Relaxed structures: KLi2F3

In KLi2F3, every K atom was replaced by Rb or Cs. Each began in the structure of KLi2F3, and the atoms and the lattice relaxed within its symmetry.

KLi2F3 (Immm), relaxed in LDA (Quantum ESPRESSO):
{"group": "Immm", "cell": {"a": 3.357, "b": 3.922, "c": 9.641}, "sites": [["F", "2c", 0, 0, 0.5], ["F", "4j", 0, 0.5, 0.2813], ["K", "2a", 0, 0, 0], ["Li", "4i", 0, 0, 0.3086]]}

KLi2F3 (Immm), relaxed in MS1 (VASP):
{"group": "Immm", "cell": {"a": 3.499, "b": 4.033, "c": 9.839}, "sites": [["F", "2c", 0, 0, 0.5], ["F", "4j", 0, 0.5, 0.2746], ["K", "2a", 0, 0, 0], ["Li", "4i", 0, 0, 0.3093]]}

RbLi2F3 (I4/mmm), relaxed in PBEsol (VASP):
{"group": "I4/mmm", "cell": {"a": 3.849, "c": 9.821}, "sites": [["F", "2b", 0, 0, 0.5], ["F", "4d", 0, 0.5, 0.25], ["Li", "4e", 0, 0, 0.3077], ["Rb", "2a", 0, 0, 0]]}

RbLi2F3 (I4/mmm), relaxed in LDA (Quantum ESPRESSO):
{"group": "I4/mmm", "cell": {"a": 3.765, "c": 9.53}, "sites": [["F", "2b", 0, 0, 0.5], ["F", "4d", 0, 0.5, 0.25], ["Li", "4e", 0, 0, 0.3071], ["Rb", "2a", 0, 0, 0]]}

RbLi2F3 (started in I4/mmm), relaxed in r2SCAN (VASP):
{"group": "Immm", "cell": {"a": 3.849, "b": 3.851, "c": 9.753}, "sites": [["F", "2c", 0, 0, 0.5], ["F", "4j", 0, 0.5, 0.2501], ["Li", "4i", 0, 0, 0.3071], ["Rb", "2a", 0, 0, 0]]}

RbLi2F3 (started in I4/mmm), relaxed in MS1 (VASP):
{"group": "Immm", "cell": {"a": 3.88, "b": 3.881, "c": 9.86}, "sites": [["F", "2c", 0, 0, 0.5], ["F", "4j", 0, 0.5, 0.25], ["Li", "4i", 0, 0, 0.3086], ["Rb", "2a", 0, 0, 0]]}

CsLi2F3 (I4/mmm), unstable to distortion according to a learned potential, relaxed in PBEsol (VASP):
{"group": "I4/mmm", "cell": {"a": 3.984, "c": 10.022}, "sites": [["Cs", "2a", 0, 0, 0], ["F", "2b", 0, 0, 0.5], ["F", "4d", 0, 0.5, 0.25], ["Li", "4e", 0, 0, 0.3083]]}

CsLi2F3 (I4/mmm), unstable to distortion according to a learned potential, relaxed in LDA (Quantum ESPRESSO):
{"group": "I4/mmm", "cell": {"a": 3.901, "c": 9.754}, "sites": [["Cs", "2a", 0, 0, 0], ["F", "2b", 0, 0, 0.5], ["F", "4d", 0, 0.5, 0.25], ["Li", "4e", 0, 0, 0.3077]]}

CsLi2F3 (I4/mmm), unstable to distortion according to a learned potential, relaxed in r2SCAN (VASP):
{"group": "I4/mmm", "cell": {"a": 4.0, "c": 10.0}, "sites": [["Cs", "2a", 0, 0, 0], ["F", "2b", 0, 0, 0.5], ["F", "4d", 0, 0.5, 0.25], ["Li", "4e", 0, 0, 0.3078]]}

CsLi2F3 (started in I4/mmm), unstable to distortion according to a learned potential, relaxed in MS1 (VASP):
{"group": "Immm", "cell": {"a": 4.023, "b": 4.035, "c": 10.099}, "sites": [["Cs", "2a", 0, 0, 0], ["F", "2c", 0, 0, 0.5], ["F", "4j", 0, 0.5, 0.2499], ["Li", "4i", 0, 0, 0.3097]]}

RbLi2F3 (Immm), held on the lattice of KLi2F3, relaxed in PBEsol (VASP):
{"group": "Immm", "cell": {"a": 3.446, "b": 4.022, "c": 9.908}, "sites": [["F", "2c", 0, 0, 0.5], ["F", "4j", 0, 0.5, 0.2713], ["Li", "4i", 0, 0, 0.3088], ["Rb", "2a", 0, 0, 0]]}

RbLi2F3 (Immm), held on the lattice of KLi2F3, relaxed in LDA (Quantum ESPRESSO):
{"group": "Immm", "cell": {"a": 3.357, "b": 3.923, "c": 9.64}, "sites": [["F", "2c", 0, 0, 0.5], ["F", "4j", 0, 0.5, 0.2712], ["Li", "4i", 0, 0, 0.3087], ["Rb", "2a", 0, 0, 0]]}

RbLi2F3 (Immm), held on the lattice of KLi2F3, relaxed in r2SCAN (VASP):
{"group": "Immm", "cell": {"a": 3.472, "b": 3.993, "c": 9.797}, "sites": [["F", "2c", 0, 0, 0.5], ["F", "4j", 0, 0.5, 0.2668], ["Li", "4i", 0, 0, 0.3082], ["Rb", "2a", 0, 0, 0]]}

RbLi2F3 (Immm), held on the lattice of KLi2F3, relaxed in MS1 (VASP):
{"group": "Immm", "cell": {"a": 3.498, "b": 4.034, "c": 9.839}, "sites": [["F", "2c", 0, 0, 0.5], ["F", "4j", 0, 0.5, 0.2645], ["Li", "4i", 0, 0, 0.3093], ["Rb", "2a", 0, 0, 0]]}
